Relaxed structures from a DFT study of an O vacancy in a stack of amorphous HfO2 between TiN(001) electrodes

They can include metastable forms and reference structures, such as a clean host or a free molecule. Learned potentials proposed many of the starting structures, and made any amorphous part.

A periodic cell (Hf53N65O105Ti65, net moment 0.3 μB), relaxed in HSE06:
288
Lattice="10.79 0 0 0 10.79 0 -0.3902 -0.1193 27.2244" pbc="T T T"
N 7.72 6.113 0.028
N 1.071 6.917 0.033
N 0.265 0.288 0.065
Ti 2.322 0.705 0.082
N 4.41 1.116 0.092
Ti 6.482 1.603 0.069
N 8.547 1.96 0.056
Ti 10.615 2.253 0.105
Ti 3.962 3.189 0.065
Ti 8.063 4.073 0.069
Ti 1.538 4.874 0.07
Ti 5.561 5.689 0.07
Ti 9.814 6.569 0.065
Ti 3.146 7.306 0.072
Ti 7.31 8.081 0.075
Ti 0.617 9.041 0.1
Ti 4.869 9.874 0.08
Ti 9.014 10.715 0.099
Ti 6.096 3.572 2.047
Ti 3.557 5.317 2.043
Ti 9.411 8.553 2.016
Ti 2.777 9.411 2.036
Ti 6.859 10.296 2.026
N 2.335 0.709 2.146
N 6.491 1.539 2.143
Ti 8.575 1.989 2.131
N 10.626 2.37 2.114
Ti 1.904 2.773 2.089
N 3.994 3.205 2.101
N 8.134 4.029 2.122
Ti 10.191 4.465 2.054
N 1.502 4.85 2.096
N 5.652 5.689 2.104
Ti 7.726 6.088 2.131
N 9.801 6.521 2.124
N 3.165 7.343 2.12
Ti 5.253 7.798 2.138
N 7.319 8.183 2.107
N 0.687 9.008 2.149
N 4.823 9.835 2.143
N 8.983 10.676 2.131
Ti 0.262 0.307 2.176
Ti 4.422 1.079 2.151
Ti 1.087 6.909 2.154
N 0.281 0.299 4.25
N 4.422 1.124 4.237
N 8.575 1.953 4.226
Ti 10.649 2.341 4.171
N 1.936 2.779 4.22
Ti 4.001 3.237 4.164
N 6.086 3.608 4.201
Ti 8.139 4.032 4.194
N 10.229 4.449 4.194
Ti 1.573 4.842 4.16
N 3.585 5.273 4.205
Ti 5.614 5.698 4.193
N 7.751 6.108 4.215
N 1.105 6.939 4.205
Ti 3.185 7.341 4.207
N 5.265 7.764 4.187
Ti 7.339 8.213 4.236
N 9.412 8.594 4.22
Ti 0.679 9.055 4.21
N 2.771 9.428 4.227
Ti 4.839 9.8 4.231
N 6.912 10.253 4.213
Ti 2.336 0.701 4.27
Ti 6.523 1.497 4.277
Ti 9.833 6.556 4.273
Ti 9.009 10.654 4.29
Ti 5.314 7.784 6.249
Ti 0.281 0.307 6.327
N 2.353 0.739 6.338
N 6.52 1.539 6.321
Ti 1.943 2.772 6.318
N 4.02 3.193 6.291
Ti 6.081 3.58 6.307
N 8.173 4.026 6.297
Ti 10.28 4.484 6.304
N 1.534 4.857 6.323
N 5.69 5.686 6.273
Ti 7.796 6.066 6.312
N 9.839 6.507 6.325
Ti 1.073 6.934 6.255
N 3.199 7.345 6.287
N 7.369 8.178 6.316
N 0.697 9.022 6.323
N 4.862 9.845 6.324
Ti 4.444 1.165 6.355
Ti 8.556 2 6.351
N 10.656 2.372 6.354
Ti 3.615 5.214 6.387
Ti 9.448 8.546 6.385
Ti 2.77 9.467 6.423
Ti 6.92 10.264 6.376
N 9 10.67 6.364
Ti 3.216 7.32 8.219
Ti 6.552 1.469 8.347
N 6.109 3.611 8.336
Ti 5.676 5.734 8.313
Ti 7.332 8.235 8.346
Ti 2.282 0.748 8.366
N 1.937 2.808 8.401
Ti 4.031 3.31 8.371
Ti 8.176 3.957 8.352
N 10.269 4.442 8.378
Ti 1.535 4.853 8.436
N 7.79 6.102 8.44
Ti 9.952 6.508 8.36
N 1.149 6.957 8.371
N 5.289 7.775 8.373
Ti 0.739 8.996 8.371
Ti 4.894 9.747 8.354
Ti 9.049 10.682 8.392
N 0.309 0.306 8.494
N 4.422 1.143 8.529
Ti 10.658 2.434 8.475
N 3.617 5.331 8.497
N 2.818 9.395 8.537
N 6.935 10.216 8.539
N 8.564 1.934 8.558
N 9.484 8.599 8.564
O 8.22 4.054 10.387
O 5.745 5.748 10.38
O 10.471 2.243 10.463
O 4.082 3.323 10.543
O 1.69 5.154 10.532
O 9.821 6.491 10.546
O 7.603 8.146 10.468
O 0.748 9.26 10.523
O 2.441 0.57 10.644
O 6.535 1.22 10.578
Hf 7.705 5.981 10.555
Hf 2.844 9.245 10.64
Hf 4.449 1.401 10.663
Hf 3.789 5.314 10.657
O 4.8 10.016 10.668
O 8.982 10.63 10.751
Hf 8.4 2.165 11.021
Hf 9.704 8.489 11.091
O 3.422 7.371 11.18
Hf 0.371 0.578 11.283
Hf 6.773 9.868 11.28
Hf 0.637 5.594 12.123
O 7.346 2.954 12.571
O 5.733 8.42 12.62
O 9.633 1.545 12.73
O 4.259 5.376 12.749
O 7.73 6.128 12.691
O -0.165 7.431 12.661
O 8.346 8.943 12.682
O 4.194 1.65 12.79
O -0.091 9.911 12.827
O 1.329 1.334 12.937
O 10.123 4.324 12.897
O 2.683 9.283 12.882
O 6.919 0.192 13.056
O 1.992 3.99 13.102
Hf 4.006 7.401 13.231
O 1.957 6.603 13.513
Hf 7.887 4.372 13.673
Hf 8.957 10.697 13.691
Hf 3.942 3.601 13.75
Hf 2.895 0.494 13.856
Hf 7.17 7.719 13.873
Hf 0.476 2.947 14.005
Hf 0.951 8.462 14.01
O 6.206 4.513 14.722
O 5.476 6.998 14.713
Hf 6.187 0.616 14.937
O 2.6 2.218 14.964
O 4.482 10.276 14.975
O 7.325 9.355 15.114
O 8.115 1.212 15.175
O 5.119 2.252 15.244
O 9.143 3.887 15.192
O 3.015 7.844 15.209
O 1.778 10.119 15.219
O 9.871 9.826 15.346
O 0.722 4.613 15.452
O 3.577 4.601 15.481
O -0.086 1.731 15.615
Hf 2.141 6 15.648
O 8.038 6.402 15.607
O 0.276 7.128 15.582
Hf 9.896 5.55 16.294
Hf 6.066 5.776 16.277
Hf 0.478 0.062 16.544
Hf 8.861 2.497 16.64
Hf 3.784 9.227 16.557
Hf 3.778 2.647 16.786
Hf 8.288 9.717 16.837
O 6.629 0.141 17.079
O 3.206 0.735 17.243
O 7.421 3.867 17.208
O 4.939 7.58 17.192
O 9.191 0.675 17.604
O 10.225 3.626 17.642
O 4.722 4.773 17.698
O 2.075 6.398 17.703
O 2.127 9.179 17.801
O 10.315 9.338 17.768
O 5.273 2.264 18.133
O 2.395 3.524 18.055
O 10.072 6.536 18.13
O 7.541 8.433 18.206
O 0.873 0.929 18.349
O 4.616 9.76 18.441
O 6.817 6.051 18.523
Hf 0.793 7.918 18.701
Hf 6.284 3.939 18.866
Hf 2.773 -0.006 19.138
Hf 6.17 0.605 19.069
Hf 0.679 2.911 19.139
Hf 3.148 5.232 19.058
Hf 5.674 7.972 19.058
Hf 8.551 6.893 19.476
Hf 9.938 10.661 19.463
O 7.303 2.36 19.659
O 7.983 -0.009 19.954
O 9.435 8.631 20.024
O 0.964 9.787 20.029
O 10.067 1.749 20.199
O 10.221 4.136 20.226
O 4.418 6.667 20.173
O 4.555 4.036 20.271
O 1.636 6.847 20.3
O 4.617 1.006 20.383
O 1.963 4.189 20.426
O 5.979 9.574 20.432
O 2.052 1.495 20.493
O 3.187 9.533 20.835
O 7.316 4.682 20.858
O 7.177 7.458 20.876
Hf 8.676 3.045 20.999
O 9.697 6.405 21.15
Hf 7.885 9.35 21.447
Hf 3.43 2.693 21.612
Hf 0.528 5.231 21.606
Hf 5.47 5.315 21.732
Hf 1.366 -0.078 21.899
Hf 2.818 7.612 21.93
Hf 4.754 10.318 21.951
O 9.936 10.479 21.994
O 3.385 0.901 22.649
O 8.393 2.079 22.666
O 4.564 8.409 22.74
O 5.103 3.58 22.764
O 3.897 6.024 22.783
Hf 8.486 6.294 22.788
O 9.748 4.546 22.864
O 1.499 6.347 22.94
O 6.626 10.306 22.858
O 2.194 3.608 22.963
O 8.707 8.248 23.006
O 1.891 9.131 22.99
O 0.706 1.335 23.147
O 6.536 6.201 23.199
Hf 9.562 0.92 23.636
Hf 2.806 5.249 24.454
Hf 5.125 7.421 24.524
Hf 1.628 2.392 24.756
O 9.242 6.358 24.787
Hf 5.687 3.465 24.904
O 3.006 7.27 25.034
Hf 6.405 10.361 25.043
O 8.569 10.488 24.956
O 5.993 1.501 25.091
O 10.25 2.302 25.071
O 3.498 3.265 25.129
O 7.659 3.933 25.064
Hf 9.644 4.31 25.057
O 1.015 4.529 25.129
O 4.922 5.472 25.129
O 6.898 8.239 25.114
Hf 9.155 8.421 25.059
Hf 2.282 9.297 25.104
O 4.495 9.54 25.069
O 0.276 8.943 25.181
O 2.058 0.513 25.25
N 1.515 2.624 27.084
N 5.63 3.515 27.093
N 3.125 5.152 27.13
N 4.867 7.636 27.146
N 9.795 4.319 27.155
N 8.959 8.501 27.165
N 2.371 9.291 27.198
N 6.526 10.172 27.157

A periodic cell (Hf53N65O105Ti65), relaxed in HSE06:
288
Lattice="10.79 0 0 0 10.79 0 -0.3902 -0.1193 27.2244" pbc="T T T"
Ti 4.042 3.223 0.02
N 9.353 8.649 0
N 0.28 0.314 0.083
Ti 2.341 0.727 0.082
N 4.437 1.148 0.1
Ti 6.508 1.678 0.071
N 8.579 1.983 0.1
Ti 10.65 2.275 0.124
Ti 8.098 4.079 0.084
Ti 1.605 4.879 0.089
Ti 5.607 5.674 0.075
N 7.744 6.141 0.083
Ti 9.839 6.591 0.068
N 1.099 6.937 0.058
Ti 3.144 7.339 0.084
Ti 7.333 8.107 0.088
Ti 0.623 9.067 0.123
Ti 4.875 9.924 0.092
Ti 9.022 10.747 0.123
Ti 9.414 8.572 2.044
Ti 2.804 9.431 2.046
Ti 6.86 10.329 2.041
N 2.355 0.731 2.148
N 6.511 1.568 2.15
N 10.658 2.394 2.125
Ti 1.934 2.801 2.11
N 4.016 3.228 2.099
Ti 6.111 3.598 2.093
N 8.161 4.054 2.131
Ti 10.232 4.492 2.093
N 1.531 4.868 2.116
Ti 3.573 5.335 2.074
N 5.675 5.712 2.113
N 9.823 6.542 2.149
N 3.184 7.359 2.131
N 7.331 8.202 2.115
N 9.001 10.701 2.143
Ti 0.288 0.334 2.197
Ti 4.441 1.102 2.16
Ti 8.608 2.013 2.171
Ti 7.765 6.106 2.172
Ti 1.104 6.918 2.168
Ti 5.269 7.821 2.151
N 0.705 9.029 2.166
N 4.834 9.858 2.151
N 4.434 1.143 4.241
N 8.588 1.967 4.24
Ti 10.669 2.349 4.176
N 1.954 2.798 4.234
Ti 4.031 3.257 4.19
N 6.096 3.629 4.222
Ti 8.147 4.044 4.215
N 10.248 4.465 4.216
Ti 1.59 4.859 4.173
N 3.599 5.291 4.221
Ti 5.622 5.72 4.207
N 7.761 6.13 4.229
N 1.12 6.957 4.224
Ti 3.199 7.37 4.217
N 5.276 7.785 4.195
N 9.42 8.613 4.238
Ti 0.696 9.081 4.221
N 2.783 9.448 4.236
Ti 4.849 9.818 4.239
N 6.924 10.27 4.223
N 0.296 0.317 4.266
Ti 2.354 0.715 4.285
Ti 6.526 1.513 4.285
Ti 9.849 6.579 4.291
Ti 7.342 8.236 4.257
Ti 9.023 10.668 4.298
Ti 0.278 0.325 6.34
N 2.355 0.755 6.349
N 6.527 1.557 6.33
Ti 8.559 2.008 6.322
Ti 1.947 2.784 6.332
N 4.021 3.209 6.306
Ti 6.083 3.598 6.311
N 8.18 4.038 6.328
Ti 10.293 4.498 6.314
N 1.538 4.872 6.344
N 5.694 5.704 6.291
Ti 7.813 6.087 6.308
N 9.847 6.521 6.345
Ti 1.07 6.946 6.269
N 3.202 7.362 6.301
Ti 5.319 7.799 6.254
N 7.377 8.193 6.334
N 0.702 9.037 6.332
N 4.867 9.862 6.337
Ti 4.453 1.182 6.365
N 10.66 2.385 6.37
Ti 3.603 5.226 6.392
Ti 9.459 8.557 6.394
Ti 2.769 9.484 6.43
Ti 6.934 10.287 6.388
N 9.005 10.686 6.378
Ti 3.223 7.336 8.233
N 6.107 3.624 8.339
Ti 5.676 5.745 8.328
Ti 2.283 0.758 8.382
Ti 6.559 1.49 8.358
N 1.93 2.826 8.411
Ti 4.035 3.334 8.377
Ti 8.174 3.96 8.371
N 10.263 4.451 8.398
Ti 9.936 6.514 8.381
N 1.145 6.968 8.377
N 5.29 7.793 8.375
Ti 7.336 8.245 8.364
Ti 0.744 8.997 8.381
Ti 4.886 9.763 8.369
Ti 9.046 10.698 8.425
N 0.309 0.326 8.516
N 4.42 1.165 8.515
N 8.567 1.951 8.493
Ti 10.637 2.452 8.518
Ti 1.526 4.867 8.47
N 3.615 5.348 8.518
N 7.785 6.102 8.451
N 9.48 8.607 8.547
N 2.818 9.404 8.535
N 6.931 10.227 8.552
O 8.171 4.034 10.392
O 5.725 5.756 10.368
O 7.609 8.134 10.447
O 10.39 2.275 10.469
O 4.064 3.348 10.539
O 0.746 9.24 10.496
O 2.426 0.578 10.598
O 6.524 1.285 10.562
O 1.665 5.184 10.553
Hf 7.686 5.972 10.603
O 9.801 6.483 10.554
O 4.789 10.048 10.622
Hf 4.431 1.42 10.663
Hf 3.762 5.345 10.702
Hf 2.834 9.253 10.655
O 8.992 10.639 10.67
Hf 9.709 8.49 11.114
Hf 0.31 0.577 11.229
Hf 8.321 2.2 11.202
O 3.416 7.383 11.16
Hf 6.767 9.869 11.261
Hf 0.57 5.575 12.17
O 5.715 8.466 12.55
O 8.335 8.987 12.619
O 4.159 1.647 12.735
O 7.286 3.055 12.707
O 7.654 6.128 12.671
O 10.543 7.411 12.711
O 1.302 1.339 12.826
O 9.611 1.533 12.756
O 4.234 5.401 12.784
O 2.664 9.282 12.826
O -0.111 9.905 12.767
O 6.976 0.246 12.957
O 1.906 3.997 13.048
O 10.038 4.318 12.983
Hf 3.983 7.473 13.271
O 1.887 6.592 13.534
Hf 3.819 3.592 13.7
Hf 2.843 0.438 13.762
Hf 7.198 7.776 13.83
Hf 8.976 10.646 13.777
Hf 7.825 4.482 13.854
Hf 0.445 2.868 13.979
Hf 0.832 8.46 14.111
O 5.488 7.175 14.707
Hf 6.163 0.712 14.817
O 2.499 2.198 14.835
O 4.466 10.301 14.796
O 6.259 4.689 15.044
O 7.428 9.416 15.028
O 8.108 1.224 15.123
O 5.039 2.33 15.123
O 2.971 7.864 15.181
O 1.799 10.112 15.171
O 9.996 9.607 15.274
O 8.956 3.906 15.406
O 8.156 6.548 15.374
O -0.017 1.59 15.531
O 3.44 4.514 15.467
O 0.589 4.622 15.459
Hf 2.041 5.976 15.621
O 0.291 7.15 15.744
Hf 6.2 6.134 16.39
Hf 9.743 5.54 16.451
Hf 3.752 9.362 16.474
Hf 3.611 2.621 16.63
Hf 0.474 10.663 16.618
Hf 9.045 2.325 16.662
O 6.356 0.033 16.782
Hf 8.08 9.646 16.963
O 3.206 0.678 17.092
O 4.797 7.696 17.183
O 9.378 0.446 17.371
O 7.427 2.489 17.742
O 10.248 3.628 17.726
O 4.93 5.065 17.721
O 7.698 5.285 17.713
O 2.116 6.372 17.712
O 2.05 9.237 17.75
O 7.316 7.966 17.916
O 10.247 9.164 17.917
O 5.003 2.463 18.047
O 2.404 3.56 18.017
O 0.966 0.964 18.266
O 10.043 6.474 18.281
O 4.576 9.891 18.43
Hf 0.809 7.743 18.607
Hf 6.059 0.842 18.729
Hf 6.387 3.922 18.75
O 7.71 10.479 18.931
Hf 3.28 5.205 18.979
Hf 2.752 0.047 19.084
Hf 0.705 2.843 19.149
Hf 5.479 8.033 19.063
Hf 8.251 6.596 19.499
Hf 9.71 10.464 19.495
O 9.77 1.657 19.798
O 6.863 2.192 20.117
O 8.896 8.558 20.114
O 4.504 0.976 20.231
O 4.719 4.158 20.22
O 4.187 6.854 20.193
O 0.817 9.902 20.163
O 2.133 4.257 20.428
O 7.615 4.644 20.386
O 1.479 6.955 20.358
O 2.01 1.561 20.463
O 10.405 3.815 20.569
O 6.026 9.347 20.561
O 3.173 9.556 20.793
Hf 8.574 2.856 20.888
O 9.654 6.303 21.126
Hf 3.501 2.789 21.517
Hf 0.571 5.306 21.532
Hf 5.737 5.459 21.556
O 7.157 7.074 21.551
Hf 7.798 9.151 21.677
Hf 4.804 10.396 21.837
O 9.216 10.664 21.784
Hf 1.58 -0.057 21.876
Hf 2.948 7.612 21.872
O 3.366 0.902 22.576
O 5.032 3.51 22.693
O 8.447 2.401 22.783
O 4.293 6.213 22.846
O 1.809 6.215 22.868
Hf 8.607 6.222 22.875
O 4.495 8.616 22.858
O 6.548 10.416 22.919
O 2.246 3.52 22.977
O 1.856 9.089 22.977
O 0.584 1.151 23.102
O 10.07 4.793 23.092
O 8.865 8.226 23.111
O 6.949 5.11 23.17
Hf 9.442 0.981 23.589
Hf 2.932 5.196 24.37
Hf 5.906 3.648 24.608
Hf 4.984 7.565 24.649
Hf 1.667 2.393 24.696
O 9.238 6.388 25.011
Hf 6.368 10.475 25.037
O 8.533 10.534 24.963
O 6.07 1.635 25.088
O 10.319 2.317 25.059
O 3.575 3.291 25.137
Hf 9.779 4.347 25.104
O 5.029 5.522 25.142
O 2.958 7.26 25.086
O 6.865 8.261 25.056
Hf 9.124 8.445 25.128
Hf 2.225 9.31 25.067
O 2.081 0.529 25.238
O 1.151 4.539 25.172
O 0.255 8.965 25.223
O 4.461 9.602 25.181
O 7.817 3.872 25.269
N 1.564 2.638 27.097
N 5.686 3.557 27.098
N 4.886 7.657 27.136
N 9.857 4.336 27.211
N 3.183 5.179 27.182
N 2.377 9.314 27.19
N 6.534 10.213 27.161
